Relaxed surfaces of VTiO3 (R-3)

Miller indices refer to the conventional cell with roughly a = 5.1 Å, c = 14.0 Å. A slab's termination, or an adsorbate's site, needn't be the most stable one. Unless it was free, the lattice is the bulk crystal's, which may come from another functional.

A (01-12) slab (36 O, 12 Ti and 12 V atoms), relaxed in r2SCAN+U:
60
Lattice="5.0808 0 0 0 11.07 0 0 0 24.5858" pbc="T T F"
O 4.352 2.679 7.383
O 4.352 8.214 7.383
O 3.439 0.017 7.533
O 3.439 5.553 7.533
Ti 4.9 1.012 7.945
V 2.659 3.693 7.89
Ti 4.9 6.547 7.945
V 2.659 9.228 7.89
O 1.008 4.972 8.438
O 1.008 10.507 8.438
O 1.578 2.018 8.546
O 1.578 7.553 8.546
Ti 2.443 0.509 9.267
V 0.025 3.29 9.252
Ti 2.443 6.044 9.267
V 0.025 8.825 9.252
O 4.22 1.354 9.681
O 4.22 6.889 9.681
O 3.258 4.166 9.785
O 3.258 9.701 9.785
O 1.816 0.455 11.064
O 1.816 5.99 11.064
O 0.85 3.297 11.206
O 0.85 8.832 11.206
Ti 2.54 4.081 11.532
Ti 2.54 9.616 11.532
V 0.006 1.398 11.591
V 0.006 6.933 11.591
O 3.522 2.64 12.264
O 4.1 5.227 12.322
O 3.522 8.175 12.264
O 4.1 10.762 12.322
V 2.534 0.934 12.995
V 2.534 6.469 12.995
Ti 0.001 3.786 13.054
Ti 0.001 9.321 13.054
O 1.69 4.569 13.379
O 1.69 10.104 13.379
O 0.725 1.877 13.522
O 0.725 7.412 13.522
O 4.363 3.701 14.801
O 4.363 9.236 14.801
O 3.401 0.978 14.905
O 3.401 6.513 14.905
Ti 0.097 1.823 15.319
V 2.515 4.577 15.333
Ti 0.097 7.358 15.319
V 2.515 10.112 15.333
O 0.963 0.314 16.04
O 0.963 5.849 16.04
O 1.533 2.895 16.148
O 1.533 8.43 16.148
Ti 2.721 1.32 16.64
Ti 2.721 6.855 16.64
V 4.962 4.174 16.696
V 4.962 9.709 16.696
O 4.183 2.314 17.053
O 4.183 7.849 17.053
O 3.269 5.188 17.202
O 3.269 10.723 17.202

A (10-14) slab (48 O, 16 Ti and 16 V atoms), relaxed in r2SCAN+U:
80
Lattice="5.0808 0 0 0 15.0268 0 0 0 25.5047" pbc="T T F"
O 1.486 1.554 7.444
O 1.486 9.067 7.444
O 4.224 2.55 8.093
O 0.609 6.424 8.148
O 4.224 10.063 8.093
O 0.609 13.937 8.148
Ti 0.137 0.672 8.424
Ti 0.137 8.185 8.424
V 0 4.372 8.452
V 0 11.885 8.452
Ti 2.581 2.123 8.756
Ti 2.581 9.637 8.756
V 2.423 5.978 9.014
V 2.423 13.491 9.014
O 3.37 0.287 9.065
O 1.858 3.932 9.124
O 3.37 7.8 9.065
O 1.858 11.445 9.124
O 0.982 1.212 9.962
O 0.982 8.726 9.962
O 4.067 5.061 10.088
O 4.067 12.574 10.088
O 3.258 2.369 10.822
O 3.258 9.882 10.822
O 1.696 5.981 10.908
O 1.696 13.495 10.908
V 2.56 0.405 11.071
Ti 2.539 4.061 11.115
V 2.56 7.919 11.071
Ti 2.539 11.575 11.115
Ti 5.063 5.582 11.626
Ti 5.063 13.095 11.626
V 5.074 1.768 11.713
V 5.074 9.282 11.713
O 0.836 3.681 11.85
O 0.836 11.195 11.85
O 4.377 7.313 11.935
O 4.377 14.826 11.935
O 3.513 4.637 12.641
O 3.513 12.151 12.641
O 1.568 0.951 12.864
O 1.568 8.464 12.864
O 0.704 5.789 13.569
O 0.704 13.302 13.569
O 4.245 1.907 13.655
O 4.245 9.42 13.655
V 0.007 3.82 13.791
V 0.007 11.333 13.791
Ti 0.018 0.006 13.879
Ti 0.018 7.52 13.879
Ti 2.542 1.527 14.39
V 2.521 5.183 14.434
Ti 2.542 9.04 14.39
V 2.521 12.696 14.434
O 3.385 7.12 14.597
O 3.385 14.634 14.597
O 1.823 3.219 14.682
O 1.823 10.733 14.682
O 1.014 0.528 15.417
O 1.014 8.041 15.417
O 4.099 4.376 15.542
O 4.099 11.889 15.542
O 3.223 1.656 16.38
O 1.71 5.301 16.44
O 3.223 9.17 16.38
O 1.71 12.814 16.44
V 2.658 7.124 16.49
V 2.658 14.637 16.49
Ti 2.5 3.465 16.749
Ti 2.5 10.978 16.749
V 0 1.216 17.053
Ti 4.944 4.916 17.08
V 0 8.73 17.053
Ti 4.944 12.429 17.08
O 0.857 3.038 17.411
O 4.472 6.678 17.357
O 0.857 10.552 17.411
O 4.472 14.191 17.357
O 3.595 4.034 18.06
O 3.595 11.548 18.06

A (0001) slab (24 O, 8 Ti and 8 V atoms), relaxed in r2SCAN+U:
40
Lattice="5.0808 0 0 -2.5404 4.4001 0 0 0 33.103" pbc="T T F"
V 0 2.933 7.811
O 3.493 0.104 8.42
O 0.884 1.323 8.42
O 3.244 2.973 8.42
Ti 2.54 1.467 9.295
Ti 0 0 9.699
O 1.672 0.142 10.627
O 4.122 1.377 10.627
O 1.827 2.881 10.627
V 0 2.933 11.678
V 2.54 1.467 12.045
O 0.718 1.544 13.095
O -1.563 3.006 13.095
O 0.844 4.25 13.095
Ti 0 0 13.918
Ti 0 2.933 14.492
O -0.713 1.39 15.319
O 1.693 3.088 15.319
O -0.98 4.322 15.319
V 2.54 1.467 16.366
V 0 0 16.738
O 3.253 0.076 17.784
O 0.98 1.545 17.784
O 3.388 2.779 17.784
Ti 0 2.933 18.612
Ti 2.54 1.467 19.185
O -0.844 1.616 20.009
O 1.563 2.861 20.009
O -0.718 4.323 20.009
V 0 0 21.058
V 0 2.933 21.426
O 3.499 0.09 22.477
O 0.868 1.325 22.477
O 3.253 2.986 22.477
Ti 2.54 1.467 23.404
Ti 0 0 23.809
O 1.656 0.144 24.684
O 4.128 1.363 24.684
O 1.837 2.894 24.684
V 0 2.933 25.293

A (01-15) slab (60 O, 20 Ti and 20 V atoms), relaxed in r2SCAN+U:
100
Lattice="5.0808 0 0 0 17.414 0 0 0 26.1454" pbc="T T F"
O 2.851 0.932 7.285
O 0.311 9.639 7.285
O 1.644 4.212 7.544
O 4.184 12.919 7.545
V 2.499 5.968 7.89
V 5.039 14.675 7.89
Ti 2.584 2.642 7.983
Ti 0.043 11.349 7.983
O 3.429 7.801 8.29
O 0.888 16.508 8.29
O 4.2 3.194 8.474
O 1.66 11.901 8.474
Ti 5.024 8.57 8.735
Ti 2.484 17.277 8.735
V 0.105 4.952 8.836
O 0.979 6.92 8.779
V 2.645 13.659 8.837
O 3.519 15.627 8.779
O 1.777 1.767 9.4
O 4.317 10.474 9.4
O 3.289 5.619 9.713
O 0.749 14.326 9.714
O 4.082 0.506 10.037
O 1.542 9.213 10.037
Ti 2.567 7.639 10.103
Ti 0.026 16.346 10.103
V 5.04 2.376 10.19
V 2.5 11.083 10.19
O 0.838 4.242 10.625
O 3.378 12.949 10.625
O 4.224 8.188 10.751
O 1.684 16.895 10.752
V 2.548 1.315 11.276
O 3.494 3.202 11.336
Ti 2.536 4.842 11.271
V 0.007 10.022 11.275
O 0.953 11.909 11.336
Ti 5.077 13.549 11.272
O 1.828 6.746 11.64
O 4.369 15.453 11.64
O 0.715 1.961 12.101
O 3.256 10.668 12.101
Ti 5.064 3.887 12.517
O 4.092 5.515 12.468
V 0.009 7.364 12.513
Ti 2.524 12.594 12.517
O 1.552 14.222 12.468
V 2.549 16.071 12.513
O 3.409 0.513 13.012
O 0.869 9.22 13.012
O 1.672 4.488 13.134
O 4.212 13.195 13.134
Ti 0.016 1.114 13.628
V 2.532 6.344 13.632
Ti 2.557 9.821 13.628
V 5.072 15.051 13.632
O 3.529 8.193 13.677
O 0.989 16.9 13.678
O 4.366 3.04 14.044
O 1.825 11.747 14.044
O 0.712 6.962 14.506
O 3.252 15.669 14.506
O 1.587 1.799 14.809
O 4.128 10.506 14.809
Ti 2.544 0.159 14.874
V 2.533 3.686 14.87
Ti 0.004 8.866 14.874
V 5.074 12.393 14.87
O 3.397 5.52 15.394
O 0.857 14.227 15.394
O 4.243 0.759 15.521
O 1.703 9.466 15.521
V 0.041 2.625 15.956
Ti 5.055 6.069 16.042
V 2.581 11.332 15.956
Ti 2.514 14.776 16.042
O 0.998 4.495 16.109
O 3.539 13.202 16.109
O 4.332 8.089 16.432
O 1.792 16.796 16.432
O 3.304 3.234 16.745
O 0.764 11.941 16.745
V 4.976 0.049 17.309
V 2.436 8.755 17.309
Ti 2.597 5.138 17.41
O 1.562 6.788 17.366
Ti 0.057 13.845 17.41
O 4.102 15.495 17.366
O 0.881 1.807 17.671
O 3.421 10.514 17.671
O 4.193 5.907 17.855
O 1.652 14.614 17.856
Ti 2.497 2.359 18.162
Ti 5.037 11.066 18.162
V 0.042 7.74 18.256
V 2.582 16.447 18.256
O 3.437 0.789 18.601
O 0.897 9.496 18.601
O 2.229 4.069 18.86
O 4.77 12.776 18.86
